Relaxed structures: Pnma Pt2Ge3(100) on P63/mmc LiO(0001)

3 cells of Pt2Ge3(100) on 8 of LiO(0001), with [001] along [11-20]; the film is strained by +4.2% and −0.1% in the plane and −1.9% along its normal. The learned potential PET-MAD placed the film on the substrate, for up to three pairs of terminations. DFT then relaxed up to 6 Å on each side of the interface, with the rest of the substrate held and the rest of the film rigid, and the same atoms of each slab alone.

The interface (36 Ge, 80 Li, 80 O and 24 Pt atoms), relaxed in r2SCAN+rVV10:
220
Lattice="-6.2009 0 0 0 -10.7403 0 0 0 48" pbc="T T F"
Li -1.581 -8.076 6.714
Li -3.131 -5.391 6.714
Li -4.681 -2.706 6.714
Li -0.031 -0.021 6.714
O -0.042 -8.979 7.289
O -1.592 -6.294 7.289
O -3.142 -3.608 7.289
O -4.692 -0.923 7.289
O -3.033 -8.915 7.445
O -4.583 -6.23 7.445
O -6.133 -3.545 7.445
O -1.482 -0.86 7.445
Li -4.556 -9.789 7.975
Li -6.107 -7.104 7.975
Li -1.456 -4.419 7.975
Li -3.006 -1.734 7.975
Li -1.633 -9.895 8.196
Li -3.183 -7.21 8.196
Li -4.733 -4.525 8.196
Li -0.083 -1.84 8.196
O -0.026 -8.964 8.816
O -1.576 -6.279 8.816
O -3.126 -3.594 8.816
O -4.676 -0.909 8.816
O -3.083 -8.941 8.971
O -4.634 -6.256 8.971
O -6.184 -3.571 8.971
O -1.533 -0.886 8.971
Li -6.192 -10.736 9.989
Li -4.664 -8.062 10.005
Li -1.541 -8.051 9.989
Li -3.091 -5.366 9.989
Li -0.013 -5.377 10.005
Li -4.641 -2.681 9.989
Li -1.563 -2.692 10.005
Li -3.114 -0.007 10.005
O -4.651 -9.845 11.109
O -1.55 -9.845 11.109
O -3.1 -7.16 11.109
O 0 -7.16 11.109
O -4.651 -4.475 11.109
O -1.55 -4.475 11.109
O -3.1 -1.79 11.109
O 0 -1.79 11.109
Li -3.1 -8.95 11.879
Li 0 -8.95 11.879
Li -4.651 -6.265 11.879
Li -1.55 -6.265 11.879
Li -3.1 -3.58 11.879
Li 0 -3.58 11.879
Li -4.651 -0.895 11.879
Li -1.55 -0.895 11.879
O -4.651 -9.845 12.649
O -1.55 -9.845 12.649
O -3.1 -7.16 12.649
O 0 -7.16 12.649
O -4.651 -4.475 12.649
O -1.55 -4.475 12.649
O -3.1 -1.79 12.649
O 0 -1.79 12.649
Li -4.651 -8.055 13.77
Li -1.55 -8.055 13.77
Li -3.1 -5.37 13.77
Li 0 -5.37 13.77
Li -4.651 -2.685 13.77
Li -1.55 -2.685 13.77
Li -3.1 0 13.77
Li 0 0 13.77
O -3.1 -8.95 14.89
O 0 -8.95 14.89
O -4.651 -6.265 14.89
O -1.55 -6.265 14.89
O -3.1 -3.58 14.89
O 0 -3.58 14.89
O -4.651 -0.895 14.89
O -1.55 -0.895 14.89
Li -4.651 -9.845 15.66
Li -1.55 -9.845 15.66
Li -3.1 -7.16 15.66
Li 0 -7.16 15.66
Li -4.651 -4.475 15.66
Li -1.55 -4.475 15.66
Li -3.1 -1.79 15.66
Li 0 -1.79 15.66
O -3.1 -8.95 16.43
O 0 -8.95 16.43
O -4.651 -6.265 16.43
O -1.55 -6.265 16.43
O -3.1 -3.58 16.43
O 0 -3.58 16.43
O -4.651 -0.895 16.43
O -1.55 -0.895 16.43
Li -4.651 -8.055 17.551
Li -1.55 -8.055 17.551
Li -3.1 -5.37 17.551
Li 0 -5.37 17.551
Li -4.651 -2.685 17.551
Li -1.55 -2.685 17.551
Li -3.1 0 17.551
Li 0 0 17.551
O -4.651 -9.845 18.672
O -1.55 -9.845 18.672
O -3.1 -7.16 18.672
O 0 -7.16 18.672
O -4.651 -4.475 18.672
O -1.55 -4.475 18.672
O -3.1 -1.79 18.672
O 0 -1.79 18.672
Li -3.1 -8.95 19.441
Li 0 -8.95 19.441
Li -4.651 -6.265 19.441
Li -1.55 -6.265 19.441
Li -3.1 -3.58 19.441
Li 0 -3.58 19.441
Li -4.651 -0.895 19.441
Li -1.55 -0.895 19.441
O -4.649 -9.844 20.2
O -1.552 -9.846 20.203
O -3.1 -7.164 20.207
O 0 -7.158 20.201
O -4.652 -4.474 20.201
O -1.55 -4.478 20.203
O -3.1 -1.794 20.198
O -0.002 -1.791 20.198
Li -4.655 -8.05 21.33
Li -1.547 -8.083 21.319
Li -3.144 -5.372 21.343
Li -6.166 -5.338 21.332
Li -4.674 -2.681 21.322
Li -1.534 -2.67 21.341
Li -3.088 -0.036 21.345
Li -0.01 -0.021 21.31
O -6.198 -8.936 22.37
O -4.695 -6.294 22.448
O -4.633 -0.886 22.364
O -1.583 -6.225 22.519
O -6.195 -3.585 22.468
O -3.069 -3.612 22.459
O -1.563 -0.925 22.451
O -3.066 -8.954 22.615
Li -0.091 -7.189 23.14
Li -4.771 -9.896 23.188
Li -1.565 -4.487 23.157
Li -3.182 -1.859 23.198
Li -1.458 -9.867 23.331
Li -6.124 -1.739 23.333
Li -3.052 -7.114 23.352
Li -4.561 -4.408 23.373
O -0.013 -8.898 23.896
O -4.61 -0.875 23.888
O -4.689 -6.28 23.974
O -3.012 -3.579 24.002
O -0.027 -3.621 23.991
O -1.624 -0.937 23.983
O -1.498 -6.268 24.077
O -3.255 -8.982 24.152
Li -4.804 -8.033 24.709
Li -1.512 -2.7 24.722
Li -3.183 -0.066 24.729
Li -6.163 -5.369 24.753
Pt -2.407 -5.161 26.062
Pt -2.379 -8.431 26.244
Pt -2.433 -1.417 26.785
Ge -4.635 -5.024 26.987
Ge -4.611 -8.483 27.27
Ge -4.718 -1.447 27.383
Ge -1.579 -3.509 27.635
Ge -1.573 -10.124 27.733
Ge -1.524 -6.729 27.678
Pt -5.498 -10.285 28.719
Pt -5.441 -6.625 28.706
Pt -5.488 -3.401 28.67
Ge -3.113 -10.316 29.705
Ge -3.089 -6.736 29.67
Ge -3.098 -3.246 29.663
Ge -0.162 -8.511 30.324
Ge -0.172 -1.432 30.259
Ge -0.198 -4.984 30.408
Pt -2.472 -1.422 31.321
Pt -2.473 -8.52 31.357
Pt -2.489 -4.988 31.38
Pt -4.921 -10.345 31.568
Pt -4.921 -6.765 31.568
Pt -4.921 -3.184 31.568
Ge -1.012 -10.349 32.596
Ge -1.012 -6.769 32.596
Ge -1.012 -3.189 32.596
Ge -4.261 -8.547 33.229
Ge -4.261 -4.967 33.229
Ge -4.261 -1.387 33.229
Pt -1.886 -8.567 34.2
Pt -1.886 -4.987 34.2
Pt -1.886 -1.407 34.2
Ge -5.795 -8.577 35.204
Ge -5.795 -4.997 35.204
Ge -5.795 -1.417 35.204
Ge -2.696 -10.367 35.736
Ge -2.696 -6.787 35.736
Ge -2.696 -3.207 35.736
Pt -4.984 -10.363 36.726
Pt -4.984 -6.782 36.726
Pt -4.984 -3.202 36.726
Ge -1.155 -10.366 37.717
Ge -1.155 -6.786 37.717
Ge -1.155 -3.206 37.717
Ge -4.122 -8.574 38.347
Ge -4.122 -4.994 38.347
Ge -4.122 -1.414 38.347
Pt -1.84 -8.574 39.427
Pt -1.84 -4.994 39.427
Pt -1.84 -1.413 39.427
Pt -5.609 -10.364 39.577
Pt -5.609 -6.784 39.577
Pt -5.609 -3.204 39.577
Ge -3.233 -10.367 40.528
Ge -3.233 -6.787 40.528
Ge -3.233 -3.207 40.528
Ge -0.056 -8.572 41.237
Ge -0.056 -4.992 41.237
Ge -0.056 -1.411 41.237

The strained slab of Pnma Pt2Ge3(100) alone (36 Ge and 24 Pt atoms), relaxed in r2SCAN+rVV10:
60
Lattice="-6.2009 0 0 0 -10.7403 0 0 0 28" pbc="T T F"
Pt -2.447 -8.496 6.65
Pt -2.406 -4.998 6.554
Pt -2.449 -1.488 6.651
Ge -4.717 -4.994 7.108
Ge -4.687 -8.51 7.446
Ge -4.689 -1.475 7.448
Ge -1.597 -10.362 7.903
Ge -1.52 -6.72 7.94
Ge -1.522 -3.269 7.935
Pt -5.499 -10.362 8.877
Pt -5.434 -6.626 8.875
Pt -5.436 -3.361 8.873
Ge -3.114 -10.364 9.884
Ge -3.09 -6.763 9.889
Ge -3.091 -3.226 9.887
Ge -0.147 -8.543 10.477
Ge -0.148 -1.442 10.476
Ge -0.171 -4.992 10.59
Pt -2.452 -8.571 11.543
Pt -2.452 -1.418 11.542
Pt -2.464 -4.994 11.564
Pt -4.905 -10.362 11.758
Pt -4.905 -6.782 11.758
Pt -4.905 -3.202 11.758
Ge -0.996 -10.366 12.787
Ge -0.996 -6.786 12.787
Ge -0.996 -3.206 12.787
Ge -4.245 -8.564 13.42
Ge -4.245 -4.984 13.42
Ge -4.245 -1.404 13.42
Pt -1.87 -8.584 14.391
Pt -1.87 -5.004 14.391
Pt -1.87 -1.424 14.391
Ge -5.779 -8.594 15.395
Ge -5.779 -5.014 15.395
Ge -5.779 -1.434 15.395
Ge -2.68 -10.384 15.926
Ge -2.68 -6.804 15.926
Ge -2.68 -3.224 15.926
Pt -4.968 -10.38 16.916
Pt -4.968 -6.8 16.916
Pt -4.968 -3.22 16.916
Ge -1.139 -10.383 17.907
Ge -1.139 -6.804 17.907
Ge -1.139 -3.223 17.907
Ge -4.106 -8.592 18.537
Ge -4.106 -5.011 18.537
Ge -4.106 -1.431 18.537
Pt -1.824 -8.591 19.618
Pt -1.824 -5.011 19.618
Pt -1.824 -1.431 19.618
Pt -5.593 -10.381 19.767
Pt -5.593 -6.801 19.767
Pt -5.593 -3.221 19.767
Ge -3.217 -10.385 20.718
Ge -3.217 -6.805 20.718
Ge -3.217 -3.224 20.718
Ge -0.04 -8.589 21.428
Ge -0.04 -5.009 21.428
Ge -0.04 -1.429 21.428

The interface (36 Ge, 80 Li, 80 O and 24 Pt atoms), relaxed in r2SCAN+rVV10:
220
Lattice="-6.2009 0 0 0 -10.7403 0 0 0 48" pbc="T T F"
Li -1.581 -8.076 6.607
Li -3.131 -5.391 6.607
Li -4.681 -2.706 6.607
Li -0.031 -0.021 6.607
O -0.042 -8.979 7.182
O -1.592 -6.294 7.182
O -3.142 -3.608 7.182
O -4.692 -0.923 7.182
O -3.033 -8.915 7.338
O -4.583 -6.23 7.338
O -6.133 -3.545 7.338
O -1.482 -0.86 7.338
Li -4.556 -9.789 7.868
Li -6.107 -7.104 7.868
Li -1.456 -4.419 7.868
Li -3.006 -1.734 7.868
Li -1.633 -9.895 8.089
Li -3.183 -7.21 8.089
Li -4.733 -4.525 8.089
Li -0.083 -1.84 8.089
O -0.026 -8.964 8.709
O -1.576 -6.279 8.709
O -3.126 -3.594 8.709
O -4.676 -0.909 8.709
O -3.083 -8.941 8.864
O -4.634 -6.256 8.864
O -6.184 -3.571 8.864
O -1.533 -0.886 8.864
Li -6.192 -10.736 9.882
Li -4.664 -8.062 9.898
Li -1.541 -8.051 9.882
Li -3.091 -5.366 9.882
Li -0.013 -5.377 9.898
Li -4.641 -2.681 9.882
Li -1.563 -2.692 9.898
Li -3.114 -0.007 9.898
O -4.651 -9.845 11.002
O -1.55 -9.845 11.002
O -3.1 -7.16 11.002
O 0 -7.16 11.002
O -4.651 -4.475 11.002
O -1.55 -4.475 11.002
O -3.1 -1.79 11.002
O 0 -1.79 11.002
Li -3.1 -8.95 11.772
Li 0 -8.95 11.772
Li -4.651 -6.265 11.772
Li -1.55 -6.265 11.772
Li -3.1 -3.58 11.772
Li 0 -3.58 11.772
Li -4.651 -0.895 11.772
Li -1.55 -0.895 11.772
O -4.651 -9.845 12.542
O -1.55 -9.845 12.542
O -3.1 -7.16 12.542
O 0 -7.16 12.542
O -4.651 -4.475 12.542
O -1.55 -4.475 12.542
O -3.1 -1.79 12.542
O 0 -1.79 12.542
Li -4.651 -8.055 13.663
Li -1.55 -8.055 13.663
Li -3.1 -5.37 13.663
Li 0 -5.37 13.663
Li -4.651 -2.685 13.663
Li -1.55 -2.685 13.663
Li -3.1 0 13.663
Li 0 0 13.663
O -3.1 -8.95 14.784
O 0 -8.95 14.784
O -4.651 -6.265 14.784
O -1.55 -6.265 14.784
O -3.1 -3.58 14.784
O 0 -3.58 14.784
O -4.651 -0.895 14.784
O -1.55 -0.895 14.784
Li -4.651 -9.845 15.553
Li -1.55 -9.845 15.553
Li -3.1 -7.16 15.553
Li 0 -7.16 15.553
Li -4.651 -4.475 15.553
Li -1.55 -4.475 15.553
Li -3.1 -1.79 15.553
Li 0 -1.79 15.553
O -3.1 -8.95 16.323
O 0 -8.95 16.323
O -4.651 -6.265 16.323
O -1.55 -6.265 16.323
O -3.1 -3.58 16.323
O 0 -3.58 16.323
O -4.651 -0.895 16.323
O -1.55 -0.895 16.323
Li -4.651 -8.055 17.444
Li -1.55 -8.055 17.444
Li -3.1 -5.37 17.444
Li 0 -5.37 17.444
Li -4.651 -2.685 17.444
Li -1.55 -2.685 17.444
Li -3.1 0 17.444
Li 0 0 17.444
O -4.651 -9.845 18.565
O -1.55 -9.845 18.565
O -3.1 -7.16 18.565
O 0 -7.16 18.565
O -4.651 -4.475 18.565
O -1.55 -4.475 18.565
O -3.1 -1.79 18.565
O 0 -1.79 18.565
Li -3.1 -8.95 19.334
Li 0 -8.95 19.334
Li -4.651 -6.265 19.334
Li -1.55 -6.265 19.334
Li -3.1 -3.58 19.334
Li 0 -3.58 19.334
Li -4.651 -0.895 19.334
Li -1.55 -0.895 19.334
O -4.65 -9.845 20.09
O -1.552 -9.847 20.095
O -6.2 -7.16 20.088
O -3.103 -7.163 20.093
O -4.652 -4.478 20.091
O -1.551 -4.476 20.086
O -3.1 -1.79 20.09
O -0.003 -1.79 20.093
Li -1.567 -8.07 21.23
Li -4.638 -8.047 21.247
Li -6.184 -5.357 21.24
Li -3.125 -5.385 21.223
Li -4.678 -2.707 21.225
Li -1.531 -2.687 21.242
Li -0.016 -0.01 21.234
Li -3.083 -10.731 21.256
O -6.183 -8.954 22.28
O -1.539 -6.263 22.267
O -3.088 -3.575 22.278
O -0.016 -3.592 22.339
O -4.638 -0.893 22.288
O -3.114 -8.964 22.429
O -4.664 -6.277 22.393
O -1.569 -0.906 22.454
Li -1.618 -4.519 23.042
Li -4.706 -9.889 23.064
Li -0.065 -7.205 23.059
Li -3.175 -1.837 23.069
Li -1.472 -9.797 23.305
Li -3.018 -7.122 23.266
Li -4.576 -4.433 23.267
Li -6.126 -1.763 23.265
O -6.126 -8.919 23.797
O -1.496 -6.24 23.781
O -3.047 -3.556 23.792
O -4.602 -0.87 23.807
O -4.7 -6.295 23.913
O -0.067 -3.624 23.872
O -3.146 -8.995 23.957
O -1.612 -0.933 23.977
Li -4.66 -8.063 24.63
Li -0.055 -5.407 24.622
Li -1.604 -2.731 24.64
Li -3.166 -0.041 24.694
Ge -6.048 -0.101 26.415
Ge -0.064 -7.341 26.7
Ge -0.007 -3.602 26.725
Ge -2.961 -1.872 27.238
Ge -2.938 -9.078 27.286
Ge -3.014 -5.476 27.313
Pt -0.556 -9.226 28.224
Pt -0.546 -1.702 28.232
Pt -0.576 -5.497 28.274
Pt -4.355 -7.322 28.41
Pt -4.348 -3.628 28.413
Pt -4.341 -0.106 28.433
Ge -2.038 -7.303 29.487
Ge -2.02 -3.637 29.457
Ge -2.108 -0.112 29.556
Ge -5.031 -9.065 30.14
Ge -4.999 -5.478 30.089
Ge -5.026 -1.888 30.141
Pt -1.165 -9.055 31.12
Pt -1.146 -5.471 31.129
Pt -1.161 -1.898 31.123
Ge -3.431 -9.051 32.091
Ge -3.431 -5.471 32.091
Ge -3.431 -1.891 32.091
Ge -0.329 -7.261 32.624
Ge -0.329 -3.68 32.624
Ge -0.329 -0.1 32.624
Pt -4.24 -7.276 33.626
Pt -4.24 -3.696 33.626
Pt -4.24 -0.116 33.626
Ge -1.864 -7.296 34.601
Ge -1.864 -3.716 34.601
Ge -1.864 -0.136 34.601
Ge -5.116 -9.075 35.23
Ge -5.116 -5.495 35.23
Ge -5.116 -1.915 35.23
Pt -1.207 -9.08 36.259
Pt -1.207 -5.5 36.259
Pt -1.207 -1.92 36.259
Pt -3.664 -7.276 36.488
Pt -3.664 -3.695 36.488
Pt -3.664 -0.115 36.488
Ge -5.973 -7.287 37.487
Ge -5.973 -3.707 37.487
Ge -5.973 -0.127 37.487
Ge -3.014 -9.068 38.137
Ge -3.014 -5.487 38.137
Ge -3.014 -1.907 38.137
Pt -0.643 -9.072 39.137
Pt -0.643 -5.491 39.137
Pt -0.643 -1.911 39.137
Ge -4.558 -9.074 40.1
Ge -4.558 -5.494 40.1
Ge -4.558 -1.913 40.1
Ge -1.392 -7.279 40.683
Ge -1.392 -3.699 40.683
Ge -1.392 -0.119 40.683
Pt -3.661 -7.284 41.382
Pt -3.661 -3.704 41.382
Pt -3.661 -0.124 41.382

The strained slab of Pnma Pt2Ge3(100) alone (36 Ge and 24 Pt atoms), relaxed in r2SCAN+rVV10:
60
Lattice="-6.2009 0 0 0 -10.7403 0 0 0 28" pbc="T T F"
Ge -6.166 -7.277 6.559
Ge -6.167 -3.694 6.561
Ge -6.162 -0.115 6.555
Ge -2.981 -9.066 7.39
Ge -2.982 -5.486 7.39
Ge -2.981 -1.905 7.39
Pt -0.58 -9.069 8.239
Pt -0.581 -5.487 8.24
Pt -0.581 -1.901 8.239
Pt -4.397 -7.277 8.419
Pt -4.397 -3.695 8.419
Pt -4.397 -0.115 8.42
Ge -2.083 -7.275 9.528
Ge -2.082 -3.694 9.527
Ge -2.085 -0.114 9.531
Ge -5.07 -9.065 10.147
Ge -5.07 -5.485 10.145
Ge -5.07 -1.906 10.146
Pt -1.203 -9.063 11.131
Pt -1.203 -5.483 11.131
Pt -1.203 -1.903 11.131
Ge -3.474 -9.06 12.106
Ge -3.474 -5.48 12.106
Ge -3.474 -1.9 12.106
Ge -0.372 -7.269 12.64
Ge -0.372 -3.689 12.64
Ge -0.372 -0.109 12.64
Pt -4.283 -7.285 13.641
Pt -4.283 -3.704 13.641
Pt -4.283 -0.124 13.641
Ge -1.908 -7.305 14.617
Ge -1.908 -3.725 14.617
Ge -1.908 -0.145 14.617
Ge -5.16 -9.084 15.246
Ge -5.16 -5.504 15.246
Ge -5.16 -1.924 15.246
Pt -1.251 -9.089 16.274
Pt -1.251 -5.509 16.274
Pt -1.251 -1.929 16.274
Pt -3.708 -7.284 16.503
Pt -3.708 -3.704 16.503
Pt -3.708 -0.124 16.503
Ge -6.017 -7.296 17.502
Ge -6.017 -3.716 17.502
Ge -6.017 -0.136 17.502
Ge -3.057 -9.076 18.152
Ge -3.057 -5.496 18.152
Ge -3.057 -1.916 18.152
Pt -0.687 -9.08 19.152
Pt -0.687 -5.5 19.152
Pt -0.687 -1.92 19.152
Ge -4.602 -9.082 20.115
Ge -4.602 -5.502 20.115
Ge -4.602 -1.922 20.115
Ge -1.435 -7.288 20.699
Ge -1.435 -3.708 20.699
Ge -1.435 -0.128 20.699
Pt -3.705 -7.293 21.397
Pt -3.705 -3.713 21.397
Pt -3.705 -0.133 21.397
